Relaxed structures from a DFT study of an O vacancy holding one H in amorphous In-Ga-Zn oxide (In:Ga:Zn = 1:1:4)

They can include metastable forms and reference structures, such as a clean host or a free molecule. Learned potentials proposed many of the starting structures, and made any amorphous part.

A periodic cell (Ga12HIn12O83Zn48, charge +1), relaxed in r2SCAN:
156
Lattice="12.5053 0 0 0 12.5053 0 0 0 12.5053" pbc="T T T"
O 0.51 7.793 0.021
O 1.028 1.949 0.305
Zn 11.167 7.343 0.426
Ga 3.687 5.201 0.637
In 7.804 5.595 0.592
O 9.932 5.741 0.629
Zn 3.653 8.456 0.626
O 5.555 8.121 0.714
Zn 1.213 9.443 0.753
O 5.164 11.062 0.809
O 10.555 12.16 0.759
O 1.754 5.255 0.999
Zn 6.61 9.852 1.004
O 5.959 2.648 1.11
O 0.562 11.179 1.115
In 10.934 1.777 1.223
In 4.999 0.557 1.334
Ga 7.585 1.686 1.315
Zn 1.399 0.4 1.599
Zn 1.185 3.498 1.551
O 9.067 2.581 1.826
O 2.357 8.366 2.044
O 3.151 0.869 2.116
Zn 1.146 6.775 2.103
O 11.783 3.529 2.215
O 11.69 6.833 2.349
O 4.241 5.031 2.383
Zn 10.712 5.116 2.365
O 6.775 0.515 2.54
Zn 5.911 4.132 2.52
O 7.109 5.904 2.486
Zn 5.964 7.468 2.535
O 12.268 0.811 2.72
In 11.45 11.352 2.709
O 7.043 9.27 2.779
O 12.032 9.45 3.417
O 1.805 3.169 3.492
O 9.533 11.162 3.61
Zn 8.872 3.196 3.718
Ga 11.088 7.9 3.727
H 4.681 11.03 3.761
Zn 2.952 1.592 3.905
O 6.95 3.312 3.92
Zn 3.027 4.71 3.881
O 9.263 8.015 3.855
Zn 2.957 8.078 3.861
In 12.28 2.591 4.045
O 9.636 4.981 4.001
Ga 8.46 9.683 3.951
O 1.807 6.337 4.089
Zn 8.215 6.317 4.085
O 4.901 7.96 4.087
Zn 6.266 1.441 4.163
Zn 5.7 9.8 4.181
O 10.13 1.849 4.373
Zn 9.007 0.25 4.478
O 4.587 2.081 4.782
Zn 0.565 9.779 5.048
Zn 3.621 11.05 5.041
O 2.449 0.064 5.071
O 2.503 9.43 5.177
O 11.657 7.071 5.287
O 7.287 10.185 5.286
O 12.115 11.48 5.343
Zn 5.889 4.05 5.403
Ga 0.592 5.943 5.417
O 12.171 4.323 5.546
O 4.163 5.074 5.48
O 6.89 5.853 5.504
O 7.487 0.764 5.564
Zn 5.105 6.854 5.685
Zn 10.242 4.915 5.873
Ga 0.907 0.077 6.028
O 0.019 1.694 5.952
Zn 10.595 1.756 6.301
Zn 4.302 1.986 6.642
O 9.808 9.318 6.604
O 4.81 10.847 6.687
Zn 10.737 11.03 6.658
In 6.754 11.64 6.71
O 9.49 3.298 6.869
Zn 11.302 8.114 6.898
O 0.437 9.121 6.887
O 2.442 2.968 7.04
O 9.764 0.232 7.119
O 6.037 3.002 7.061
Zn 0.509 3.286 7.083
Zn 3.104 4.79 7.064
O 1.383 5.943 7.144
O 9.459 6.248 7.092
Ga 7.601 6.155 7.185
In 2.365 8.613 7.217
O 4.218 7.633 7.266
In 7.872 1.963 7.433
O 6.993 7.867 7.404
Ga 8.406 8.981 7.698
O 1.514 12.383 7.805
Zn 3.516 11.659 7.958
O 4.071 0.945 8.251
In 5.342 9.204 8.349
O 7.211 10.253 8.278
O 6.915 0.39 8.428
Zn 2.25 1.631 8.456
O 7.035 5.186 8.619
O 11.252 10.88 8.556
O 12.005 2.943 8.686
Zn 10.185 3.576 8.723
O 3.211 9.935 8.689
Zn 5.626 3.863 8.764
O 11.764 7.431 8.822
O 3.917 4.853 8.887
Ga 0.801 6.395 8.897
Zn 10.008 6.616 8.927
Zn 3.963 6.751 9.137
In 10.2 0.212 9.205
Zn 0.48 11.551 9.153
O 9.074 2.038 9.32
O 2.14 7.606 9.279
O 9.174 8.416 9.378
Zn 5.336 0.803 9.737
O 9.901 5.053 9.944
In 11.204 9.273 9.913
Zn 7.316 11.393 9.892
O 5.22 7.88 10.034
O 5.378 11.235 10.116
O 2.036 2.325 10.188
O 6.031 2.589 10.205
Zn 7.922 5.317 10.237
Zn 2.728 4.163 10.251
O 1.035 5.209 10.288
Zn 2.19 9.298 10.287
O 12.009 0.35 10.409
O 9.154 11.429 10.363
O 0.445 10.236 10.638
In 0.036 2.39 10.673
Zn 7.931 2.174 10.86
Ga 8.591 8.585 11.224
O 7.614 7.004 11.453
Ga 5.559 7.093 11.644
O 8.056 4.014 11.713
O 10.362 8.618 11.745
Ga 4.379 11.164 11.658
O 4.176 0.556 11.764
Zn 10.094 4.358 11.769
Zn 1.519 6.376 11.771
O 10.921 2.701 11.861
Zn 5.582 3.448 11.856
O 3.034 9.889 11.909
Zn 2.808 1.857 11.989
O 3.588 3.712 11.993
O 3.508 6.733 12.027
Zn 12.094 11.672 11.98
O 7.822 10.002 12.063
O 7.793 0.809 12.227
Zn 8.925 11.686 12.271
O 5.717 5.374 12.406

A periodic cell (Ga12HIn12O83Zn48, charge +1), relaxed in HSE06:
156
Lattice="12.5053 0 0 0 12.5053 0 0 0 12.5053" pbc="T T T"
O 0.505 7.792 0.026
O 1.022 1.94 0.333
Zn 11.163 7.348 0.433
Ga 3.68 5.208 0.629
In 7.802 5.61 0.576
O 9.925 5.746 0.634
Zn 3.662 8.467 0.61
O 5.558 8.117 0.696
Zn 1.229 9.451 0.727
O 10.555 12.165 0.741
O 5.16 11.059 0.827
O 1.751 5.256 1.002
Zn 6.603 9.851 0.998
O 5.95 2.641 1.113
O 0.549 11.176 1.102
In 10.928 1.778 1.223
Ga 7.559 1.669 1.314
In 4.954 0.538 1.392
Zn 1.387 0.4 1.617
Zn 1.161 3.503 1.562
O 9.058 2.522 1.838
O 2.362 8.374 2.027
Zn 1.146 6.788 2.095
O 3.132 0.782 2.215
O 11.765 3.52 2.233
O 4.239 5.022 2.365
Zn 10.716 5.127 2.369
O 11.687 6.848 2.355
O 6.741 0.515 2.54
Zn 5.915 4.127 2.502
O 7.114 5.905 2.464
Zn 5.967 7.47 2.515
In 11.428 11.342 2.648
O 12.23 0.797 2.719
O 7.051 9.261 2.771
O 12.011 9.479 3.429
O 1.787 3.161 3.501
O 9.532 11.164 3.578
Zn 8.874 3.191 3.705
Ga 11.091 7.916 3.729
Zn 2.954 8.094 3.844
H 4.684 11.019 3.751
Zn 2.945 1.599 3.949
O 6.951 3.314 3.914
Zn 3.019 4.713 3.862
O 9.269 8.023 3.855
Ga 8.464 9.686 3.931
In 12.27 2.575 4.047
O 9.628 4.978 3.996
O 1.804 6.339 4.088
Zn 8.214 6.315 4.071
O 4.897 7.952 4.068
Zn 6.279 1.444 4.178
Zn 5.715 9.785 4.181
O 10.135 1.855 4.393
Zn 9.028 0.25 4.466
O 4.599 2.089 4.79
Zn 3.617 11.063 5.032
O 2.469 0.083 5.146
Zn 0.565 9.801 5.055
O 2.504 9.438 5.167
O 11.672 7.091 5.279
O 7.306 10.189 5.273
Zn 5.892 4.034 5.404
Ga 0.584 5.943 5.407
O 12.138 11.486 5.412
O 12.162 4.326 5.53
O 4.157 5.051 5.47
O 6.891 5.85 5.503
O 7.504 0.745 5.563
Zn 5.092 6.821 5.642
Zn 10.232 4.89 5.867
O 0.029 1.704 5.956
Ga 0.918 0.092 6.074
Zn 10.607 1.75 6.314
Zn 4.299 2.001 6.647
O 9.812 9.316 6.634
O 4.833 10.836 6.666
Zn 10.749 11.023 6.691
In 6.766 11.62 6.698
O 9.482 3.281 6.877
Zn 11.316 8.121 6.894
O 0.461 9.107 6.889
O 9.785 0.229 7.138
O 2.44 2.966 7.062
O 6.057 2.997 7.069
Zn 0.509 3.307 7.078
Zn 3.101 4.787 7.06
O 1.359 5.904 7.14
O 9.458 6.229 7.088
Ga 7.605 6.151 7.177
O 4.211 7.613 7.231
In 2.388 8.638 7.2
In 7.88 1.949 7.418
O 7.015 7.867 7.392
Ga 8.418 8.98 7.726
O 1.524 12.38 7.844
Zn 3.554 11.655 7.952
O 4.078 0.947 8.247
In 5.362 9.138 8.281
O 7.185 10.232 8.283
O 6.939 0.374 8.39
Zn 2.266 1.627 8.474
O 7.035 5.209 8.621
O 11.232 10.856 8.595
O 12.005 2.963 8.688
Zn 10.174 3.56 8.73
O 3.271 9.92 8.666
Zn 5.64 3.878 8.761
O 11.77 7.43 8.821
O 3.918 4.853 8.88
Ga 0.813 6.411 8.879
Zn 10.02 6.608 8.912
Zn 3.95 6.752 9.126
In 10.167 0.192 9.213
O 2.145 7.627 9.242
Zn 0.453 11.554 9.159
O 9.067 2.022 9.322
O 9.182 8.406 9.388
Zn 5.381 0.825 9.688
O 9.892 5.053 9.937
In 11.231 9.244 9.923
Zn 7.29 11.379 9.89
O 5.229 7.867 10.011
O 2.005 2.336 10.196
O 6.032 2.597 10.207
Zn 2.715 4.17 10.239
Zn 7.922 5.326 10.24
O 5.367 11.344 10.164
O 1.049 5.245 10.275
Zn 2.225 9.32 10.261
O 11.976 0.354 10.402
O 9.121 11.427 10.36
O 0.459 10.227 10.631
In 0.012 2.378 10.654
Zn 7.932 2.188 10.867
Ga 8.604 8.588 11.226
O 7.622 7.013 11.453
Ga 5.56 7.093 11.629
O 8.064 4.024 11.722
O 10.372 8.623 11.739
Ga 4.367 11.211 11.69
Zn 10.091 4.37 11.764
Zn 1.517 6.38 11.779
O 4.114 0.568 11.883
O 10.957 2.731 11.885
Zn 5.564 3.439 11.868
O 3.043 9.904 11.898
Zn 2.779 1.89 11.991
O 3.58 3.731 11.982
O 3.509 6.737 12.024
Zn 12.092 11.674 11.969
O 7.84 9.989 12.082
O 7.799 0.817 12.226
Zn 8.912 11.691 12.265
O 5.725 5.379 12.383

A periodic cell (Ga12In12O84Zn48), relaxed in r2SCAN:
156
Lattice="12.5053 0 0 0 12.5053 0 0 0 12.5053" pbc="T T T"
O 0.453 7.758 0.085
Zn 11.079 7.387 0.478
O 1.094 1.804 0.602
Ga 3.664 5.167 0.623
In 7.784 5.44 0.604
O 9.898 5.719 0.606
Zn 3.662 8.511 0.595
Zn 1.163 9.452 0.694
O 5.527 7.97 0.79
O 10.47 12.118 0.753
O 4.981 10.806 0.883
O 1.76 5.274 1.047
Zn 6.575 9.726 0.961
O 5.865 2.53 1.143
In 10.938 1.754 1.192
O 0.52 11.165 1.165
Ga 7.505 1.559 1.298
Zn 1.134 3.516 1.503
In 4.842 0.289 1.589
Zn 1.412 0.322 1.823
O 9.011 2.461 1.781
O 2.364 8.41 2.016
Zn 1.113 6.84 2.112
O 11.749 3.526 2.173
Zn 10.689 5.115 2.332
O 4.306 5.154 2.393
O 11.657 6.837 2.369
O 6.719 0.348 2.471
O 7.048 5.743 2.476
Zn 5.494 6.931 2.476
Zn 5.883 3.942 2.561
In 11.389 11.323 2.656
O 3.111 0.174 2.767
O 12.177 0.78 2.783
O 7.081 9.537 2.76
O 1.837 3.216 3.421
O 11.981 9.435 3.453
Zn 8.828 3.12 3.709
Ga 11.027 7.886 3.759
O 9.193 7.977 3.779
Zn 2.973 8.185 3.847
O 9.608 11.179 3.771
O 6.929 3.063 3.905
Zn 2.961 4.796 3.867
O 9.586 4.936 3.927
Ga 8.501 9.706 3.881
Zn 2.891 1.746 4.026
In 12.233 2.664 4.019
Zn 8.147 6.255 4.02
O 1.86 6.473 4.092
O 4.925 7.889 4.076
Zn 6.221 1.077 4.223
Zn 5.748 9.694 4.157
O 10.132 1.893 4.429
Zn 3.399 11.522 4.538
O 4.632 2.081 4.748
Zn 9.169 0.244 4.785
O 5.296 11.46 4.753
Zn 0.724 9.72 4.925
O 2.69 9.756 4.979
O 11.486 6.979 5.302
Zn 5.806 3.76 5.383
O 12.313 4.466 5.372
O 4.139 4.967 5.446
O 2.542 0.44 5.517
O 6.888 5.619 5.462
Ga 0.706 6.26 5.541
O 7.525 9.87 5.481
O 12.427 11.38 5.503
O 7.464 0.544 5.645
Zn 5.144 6.666 5.632
Zn 10.478 5.145 5.659
O 12.492 1.838 5.892
Ga 0.878 0.259 6.235
O 0.952 8.252 6.311
Zn 10.618 1.981 6.398
O 10.095 9.273 6.449
Zn 4.085 1.741 6.578
Zn 10.857 11.057 6.57
In 6.397 11.418 6.616
O 9.191 3.237 6.832
Zn 11.58 8.191 6.937
O 9.896 0.234 6.988
Zn 0.574 3.481 6.998
Ga 8.401 9.061 6.989
O 5.912 2.796 7.119
O 2.482 2.931 7.127
Zn 3.171 4.729 7.098
Ga 7.747 5.824 7.09
O 9.572 5.96 7.149
In 2.776 8.985 7.1
O 1.31 5.628 7.247
O 4.274 7.429 7.248
O 7.296 7.622 7.198
O 4.704 10.165 7.348
In 7.783 1.767 7.4
O 0.882 0.4 8.047
O 7.348 10.074 8.161
O 4.01 0.74 8.29
In 5.808 8.606 8.275
O 6.877 0.132 8.392
Zn 2.281 1.586 8.542
O 11.816 3.114 8.461
O 11.319 10.775 8.465
Zn 9.948 3.68 8.574
O 6.983 5.148 8.604
Zn 3.853 11.365 8.634
Zn 5.598 3.799 8.743
O 2.218 10.373 8.652
Ga 0.848 6.487 8.847
O 11.821 7.545 8.789
Zn 10.058 6.688 8.895
O 3.914 4.8 8.958
In 10.213 0.101 9.097
Zn 3.853 6.696 9.179
O 2.202 7.709 9.17
Zn 0.542 11.411 9.157
O 9.065 1.917 9.288
O 9.145 8.313 9.487
Zn 5.462 0.822 9.598
Zn 7.308 11.126 9.826
O 9.865 5.084 9.911
In 10.881 9.439 10.023
O 5.228 7.749 10.057
O 1.882 2.359 10.246
O 6.017 2.535 10.227
Zn 7.908 5.307 10.214
O 5.198 11.352 10.197
In 12.325 2.354 10.314
Zn 2.64 4.163 10.269
O 1.049 5.323 10.272
Zn 1.887 9.257 10.286
O 9.245 11.241 10.301
O 11.87 0.325 10.442
Zn 7.96 2.135 10.85
O 0.191 10.187 10.816
Ga 8.485 8.48 11.248
O 7.535 6.895 11.509
O 8.088 3.952 11.666
Zn 10.129 4.371 11.707
Ga 5.527 6.97 11.691
Zn 1.477 6.378 11.812
O 2.905 9.831 11.831
O 7.56 9.98 11.822
Ga 4.221 11.16 11.752
O 11.105 2.799 11.884
Zn 5.477 3.293 11.896
Zn 2.64 1.844 11.983
O 3.506 3.663 12.02
O 3.498 6.71 12.022
O 10.169 8.72 11.976
Zn 12.035 11.68 12.018
O 3.892 0.448 12.194
O 7.759 0.734 12.169
Zn 8.876 11.628 12.183
O 5.664 5.238 12.413

A periodic cell (Ga12HIn12O83Zn48, net moment 1 μB), relaxed in r2SCAN:
156
Lattice="12.5053 0 0 0 12.5053 0 0 0 12.5053" pbc="T T T"
O 0.488 7.845 0.03
O 1.209 1.889 0.167
Zn 11.137 7.333 0.355
O 9.946 5.699 0.541
Zn 3.46 8.43 0.535
O 5.303 11.18 0.531
Ga 3.709 5.157 0.608
In 7.82 5.402 0.606
O 10.522 12.149 0.745
O 5.423 8.091 0.786
Zn 6.586 9.765 0.866
O 1.793 5.214 1.022
O 6.081 2.792 1.137
In 10.798 1.782 1.205
O 0.509 11.108 1.21
Ga 7.463 1.585 1.264
Zn 1.218 3.414 1.393
Zn 0.825 9.233 1.353
Zn 1.273 0.425 1.482
O 8.96 2.67 1.653
O 3.102 0.604 2.013
In 3.894 11.237 2.026
O 11.824 3.529 2.096
O 2.353 8.235 2.14
Zn 10.707 5.082 2.268
Zn 1.175 6.573 2.273
O 11.722 6.777 2.283
O 4.288 5.237 2.413
O 7.069 5.887 2.44
Zn 5.907 4.097 2.54
Zn 5.471 7.016 2.453
O 12.242 0.883 2.656
O 7.031 9.598 2.695
O 7.25 0.525 2.76
In 11.49 11.412 2.799
O 1.903 3.17 3.348
O 12.104 9.338 3.257
Zn 8.81 3.208 3.576
Ga 11.046 7.828 3.642
Zn 2.968 1.539 3.727
O 9.219 8.032 3.656
O 9.633 11.171 3.699
Ga 8.506 9.739 3.757
Zn 3.05 4.695 3.945
O 9.601 4.971 3.879
Zn 8.732 0.361 4.047
In 12.337 2.722 3.956
O 6.926 3.324 3.976
Zn 8.184 6.313 3.981
Zn 2.953 8.056 3.993
Zn 6.206 1.452 4.065
O 4.918 7.901 4.121
H 4.909 11.107 4.082
O 10.046 1.83 4.176
O 1.834 6.34 4.204
Zn 5.782 9.643 4.181
O 4.548 2.114 4.646
O 2.486 0.097 5.02
Zn 0.63 9.625 4.954
O 11.39 6.854 5.161
O 2.587 9.53 5.232
O 12.253 11.344 5.226
O 7.428 10.02 5.327
Zn 3.667 11.139 5.319
Zn 5.924 4.059 5.46
O 12.249 4.37 5.463
O 4.189 5.106 5.545
O 6.936 5.838 5.477
O 7.384 0.72 5.599
Ga 0.58 6.162 5.584
Zn 10.317 4.956 5.732
O 12.455 1.708 5.764
Zn 5.155 6.872 5.806
Ga 0.901 0.13 5.939
Zn 10.5 1.737 6.068
O 0.655 8.184 6.333
O 9.977 9.299 6.342
Zn 4.236 1.964 6.505
Zn 10.74 11.098 6.497
O 9.474 3.303 6.768
Ga 8.269 9.136 6.841
In 6.649 11.693 6.751
O 2.46 2.912 6.934
Zn 11.232 7.95 6.856
O 4.829 10.676 6.867
Zn 0.497 3.28 7.013
O 9.794 0.249 7.068
O 6.019 2.953 7.081
Zn 3.068 4.733 7.098
Ga 7.721 6.117 7.13
O 9.548 6.253 7.075
O 7.029 7.841 7.189
O 1.271 5.657 7.293
In 2.394 8.764 7.307
In 7.896 1.915 7.413
O 4.247 7.751 7.377
O 1.18 0.129 7.732
O 4.097 0.822 8.056
O 7.452 10.249 8.07
O 11.374 10.822 8.339
Zn 2.275 1.552 8.368
In 5.691 9.006 8.442
Zn 3.834 11.478 8.431
O 6.908 0.349 8.563
O 12.015 2.902 8.638
Zn 10.215 3.569 8.608
O 7.04 5.269 8.575
Zn 5.627 3.953 8.717
O 2.373 10.301 8.732
O 11.755 7.514 8.773
O 3.899 4.877 8.901
Ga 0.751 6.424 8.928
Zn 9.992 6.699 8.97
In 10.379 0.225 9.098
Zn 0.614 11.401 9.079
Zn 3.866 6.771 9.213
O 9.117 1.999 9.256
O 2.103 7.673 9.269
O 9.09 8.357 9.445
Zn 5.309 1.019 9.594
O 9.924 5.04 9.846
O 5.357 10.726 9.787
Zn 7.452 11.259 9.784
In 10.871 9.482 9.889
O 5.306 7.711 10.046
O 2.101 2.354 10.071
O 6.065 2.705 10.169
Zn 7.945 5.347 10.195
Zn 2.704 4.18 10.274
O 1.028 5.264 10.343
O 9.373 11.334 10.273
O 12.074 0.288 10.391
Zn 1.872 9.262 10.475
In 0.106 2.305 10.605
O 0.177 10.193 10.706
Zn 7.967 2.167 10.801
O 4.052 0.345 10.99
Ga 8.533 8.497 11.241
Ga 4.458 11.096 11.396
O 8.104 4.005 11.598
O 7.575 6.933 11.556
Zn 10.149 4.326 11.653
Ga 5.566 7.048 11.718
Zn 2.973 1.69 11.807
O 11.035 2.703 11.845
O 3.111 9.879 11.811
O 7.674 10.032 11.806
Zn 5.587 3.377 11.887
Zn 1.451 6.368 11.862
O 10.247 8.701 11.878
O 3.587 3.636 12.009
O 3.47 6.693 11.999
Zn 12.031 11.556 11.994
O 7.829 0.789 12.147
Zn 8.935 11.672 12.171
O 5.669 5.33 12.445

A periodic cell (Ga12HIn12O83Zn48, net moment 1 μB), relaxed in HSE06:
156
Lattice="12.5053 0 0 0 12.5053 0 0 0 12.5053" pbc="T T T"
O 0.479 7.813 0.074
O 1.213 1.871 0.182
Zn 11.122 7.332 0.374
Zn 3.459 8.434 0.516
O 5.293 11.171 0.527
Ga 3.705 5.154 0.599
In 7.82 5.43 0.595
O 9.937 5.696 0.554
O 10.521 12.156 0.736
O 5.418 8.085 0.779
Zn 6.576 9.757 0.87
O 1.795 5.205 1.018
O 6.088 2.781 1.133
In 10.808 1.785 1.201
O 0.495 11.11 1.192
Ga 7.467 1.579 1.27
Zn 0.827 9.242 1.348
Zn 1.21 3.406 1.4
Zn 1.272 0.419 1.502
O 8.974 2.638 1.661
In 3.93 11.252 2.045
O 3.094 0.58 2.053
O 11.819 3.52 2.117
O 2.355 8.249 2.126
Zn 1.167 6.59 2.243
Zn 10.71 5.082 2.281
O 11.709 6.782 2.304
O 4.289 5.227 2.398
O 7.074 5.885 2.426
Zn 5.464 6.999 2.44
Zn 5.916 4.093 2.522
O 12.217 0.87 2.653
O 7.036 9.603 2.696
In 11.459 11.407 2.733
O 7.246 0.528 2.765
O 12.089 9.358 3.257
O 1.89 3.16 3.358
Zn 8.81 3.203 3.574
Ga 11.045 7.84 3.653
O 9.22 8.035 3.665
O 9.632 11.165 3.666
Zn 2.969 1.54 3.753
Ga 8.508 9.738 3.751
Zn 3.04 4.704 3.928
O 9.595 4.967 3.887
Zn 8.736 0.355 4.037
In 12.332 2.711 3.959
O 6.922 3.331 3.974
Zn 8.18 6.306 3.978
Zn 2.954 8.064 3.973
Zn 6.224 1.456 4.089
O 4.917 7.892 4.111
H 4.908 11.108 4.062
O 10.037 1.827 4.192
O 1.829 6.344 4.186
Zn 5.796 9.623 4.187
O 4.556 2.093 4.666
Zn 0.634 9.65 4.947
O 2.476 0.111 5.059
O 11.401 6.869 5.168
O 2.595 9.534 5.215
O 7.441 10.014 5.327
Zn 3.657 11.154 5.322
O 12.262 11.346 5.274
Zn 5.927 4.053 5.466
O 12.246 4.373 5.457
O 4.183 5.095 5.538
O 6.932 5.841 5.489
O 7.394 0.706 5.618
Ga 0.581 6.161 5.565
Zn 10.318 4.951 5.735
O 12.445 1.717 5.762
Zn 5.146 6.856 5.791
Ga 0.89 0.143 5.964
Zn 10.491 1.731 6.077
O 0.675 8.198 6.321
O 9.98 9.298 6.353
Zn 4.23 1.969 6.522
Zn 10.747 11.094 6.516
O 9.456 3.285 6.784
Ga 8.274 9.135 6.836
O 4.848 10.688 6.844
In 6.66 11.684 6.752
Zn 11.263 7.973 6.853
O 2.454 2.913 6.954
Zn 0.491 3.282 7.011
O 9.8 0.243 7.086
O 6.03 2.949 7.089
Zn 3.062 4.732 7.094
Ga 7.721 6.114 7.136
O 9.543 6.232 7.075
O 7.052 7.84 7.204
O 1.278 5.675 7.271
In 2.41 8.768 7.278
In 7.892 1.905 7.422
O 4.263 7.771 7.365
O 1.134 0.169 7.757
O 4.089 0.818 8.069
O 7.447 10.239 8.064
Zn 2.279 1.551 8.383
In 5.711 8.988 8.444
O 11.35 10.806 8.366
Zn 3.866 11.463 8.423
O 6.905 0.34 8.555
Zn 10.202 3.556 8.619
O 7.039 5.281 8.582
O 12.018 2.945 8.651
Zn 5.636 3.96 8.72
O 2.365 10.316 8.675
O 11.768 7.514 8.764
O 3.901 4.88 8.894
Ga 0.772 6.441 8.906
Zn 10.015 6.689 8.952
In 10.352 0.201 9.107
Zn 0.593 11.397 9.061
Zn 3.873 6.776 9.194
O 2.118 7.69 9.233
O 9.11 1.98 9.264
O 9.114 8.344 9.467
Zn 5.308 1.027 9.595
O 5.351 10.709 9.782
Zn 7.448 11.253 9.773
O 9.909 5.042 9.851
In 10.878 9.464 9.902
O 5.313 7.703 10.041
O 2.076 2.36 10.085
O 6.067 2.708 10.172
Zn 7.946 5.354 10.203
Zn 2.699 4.181 10.265
O 1.05 5.297 10.322
O 9.356 11.325 10.28
O 12.038 0.294 10.386
Zn 1.896 9.295 10.421
In 0.088 2.293 10.589
O 0.181 10.186 10.693
Zn 7.961 2.171 10.809
O 4.054 0.344 10.993
Ga 8.545 8.501 11.249
Ga 4.457 11.099 11.393
O 8.1 4.013 11.614
O 7.576 6.944 11.56
Zn 10.14 4.328 11.657
Ga 5.563 7.049 11.716
Zn 2.963 1.696 11.802
O 3.12 9.873 11.779
O 7.679 10.02 11.823
O 11.074 2.731 11.867
Zn 5.591 3.386 11.893
Zn 1.455 6.368 11.861
O 10.254 8.707 11.888
O 3.594 3.641 11.999
O 3.473 6.689 11.997
Zn 12.031 11.558 11.976
O 7.825 0.79 12.152
Zn 8.921 11.671 12.175
O 5.675 5.338 12.442

A periodic cell (Ga12HIn12O83Zn48, charge -1), relaxed in r2SCAN:
156
Lattice="12.5053 0 0 0 12.5053 0 0 0 12.5053" pbc="T T T"
O 0.454 7.737 0.088
O 1.138 1.859 0.247
Zn 11.062 7.339 0.443
Zn 3.593 8.45 0.518
Ga 3.67 5.166 0.594
In 7.719 5.243 0.597
O 9.866 5.657 0.599
O 5.117 10.942 0.609
O 5.485 8.014 0.744
Zn 1.139 9.414 0.75
O 10.497 12.082 0.71
Zn 6.583 9.701 0.799
O 1.757 5.247 1.013
O 6.324 3.034 1.068
O 0.535 11.152 1.138
In 10.842 1.718 1.191
Ga 7.359 1.513 1.29
Zn 1.164 3.449 1.401
Zn 1.394 0.38 1.582
O 8.956 2.276 1.858
O 2.365 8.376 2.025
O 3.211 0.642 2.065
O 11.758 3.505 2.095
Zn 1.103 6.789 2.109
Zn 10.689 5.091 2.315
O 11.632 6.819 2.328
O 4.283 5.205 2.383
O 7.055 5.849 2.436
Zn 5.468 6.968 2.432
In 4.757 11.799 2.451
O 6.514 0.493 2.58
Zn 5.886 4.067 2.64
O 7.067 9.677 2.62
O 12.239 0.822 2.659
In 11.464 11.349 2.691
O 1.851 3.213 3.337
O 11.976 9.401 3.386
Zn 3.003 1.658 3.728
Zn 8.868 3.131 3.659
Ga 10.973 7.879 3.697
O 9.141 8.066 3.721
O 9.61 11.25 3.711
Ga 8.463 9.807 3.774
Zn 2.963 4.78 3.881
O 9.568 4.961 3.905
Zn 2.939 8.154 3.871
In 12.3 2.701 3.968
O 6.984 3.286 4.008
Zn 8.146 6.304 3.985
O 4.905 7.913 4.037
Zn 5.662 9.742 3.981
O 1.793 6.443 4.101
Zn 6.294 1.443 4.258
O 10.204 1.935 4.403
O 4.581 2.305 4.646
Zn 9.192 0.307 4.739
Zn 0.666 9.667 4.917
O 2.588 0.25 5.121
O 2.624 9.639 5.117
Zn 3.802 11.226 5.05
O 11.383 6.925 5.217
O 7.337 10.064 5.29
O 12.352 11.39 5.305
Zn 5.812 4.005 5.437
O 12.236 4.427 5.419
O 4.121 5.13 5.473
O 6.869 5.811 5.467
Ga 0.596 6.229 5.53
O 7.546 0.738 5.642
H 5.115 12.431 5.606
Zn 10.326 5.009 5.738
Zn 5.12 6.865 5.706
O 0.087 1.793 5.811
Ga 0.98 0.185 5.991
Zn 10.722 1.948 6.35
O 0.761 8.22 6.32
O 9.959 9.344 6.352
Zn 4.14 1.83 6.456
Zn 10.864 11.069 6.517
In 6.4 11.715 6.722
Ga 8.22 9.21 6.786
O 9.439 3.341 6.859
Zn 11.325 8.085 6.855
O 9.935 0.267 6.975
O 2.497 2.934 7.01
Zn 0.566 3.425 7.015
O 4.652 10.357 7.049
O 5.988 2.917 7.074
Zn 3.119 4.754 7.078
Ga 7.667 6.109 7.112
O 9.491 6.226 7.056
O 1.252 5.619 7.242
O 7.062 7.857 7.188
In 2.578 8.882 7.174
O 4.24 7.592 7.322
In 7.859 1.933 7.44
O 1.121 0.186 7.801
O 7.377 10.305 8.017
O 4.048 0.792 8.114
Zn 2.261 1.573 8.417
In 5.668 8.982 8.401
O 11.354 10.787 8.388
O 6.847 0.341 8.545
Zn 3.804 11.446 8.483
O 11.977 2.914 8.585
O 7.021 5.252 8.578
Zn 10.171 3.599 8.679
Zn 5.623 3.908 8.709
O 11.767 7.541 8.741
O 2.279 10.313 8.705
O 3.902 4.836 8.915
Ga 0.775 6.454 8.853
Zn 9.994 6.716 8.881
In 10.329 0.172 9.07
Zn 0.589 11.394 9.09
Zn 3.871 6.736 9.155
O 2.138 7.667 9.19
O 9.107 1.953 9.268
O 9.093 8.347 9.453
Zn 5.265 0.972 9.643
Zn 7.368 11.236 9.77
O 9.967 5.1 9.871
In 10.858 9.45 9.936
O 5.273 10.734 9.886
O 5.28 7.718 10.012
O 2.041 2.348 10.131
O 6.045 2.663 10.178
Zn 7.977 5.343 10.174
Zn 2.684 4.162 10.266
O 1.024 5.273 10.268
Zn 1.87 9.223 10.336
O 9.31 11.321 10.253
O 12.027 0.281 10.372
In 0.039 2.303 10.567
Zn 7.943 2.12 10.822
O 0.163 10.146 10.764
O 4.018 0.366 11.105
Ga 8.512 8.443 11.233
O 8.165 3.956 11.54
O 7.573 6.87 11.531
Ga 4.322 11.094 11.485
Zn 10.17 4.365 11.678
Ga 5.583 7.009 11.652
O 10.994 2.693 11.84
Zn 1.458 6.353 11.792
O 2.926 9.843 11.825
O 7.65 9.992 11.753
Zn 2.884 1.679 11.885
Zn 5.516 3.361 11.86
O 10.211 8.674 11.911
O 3.545 3.615 12.034
O 3.455 6.697 11.979
Zn 12.018 11.605 11.969
Zn 8.888 11.643 12.149
O 7.727 0.728 12.158
O 5.627 5.306 12.358
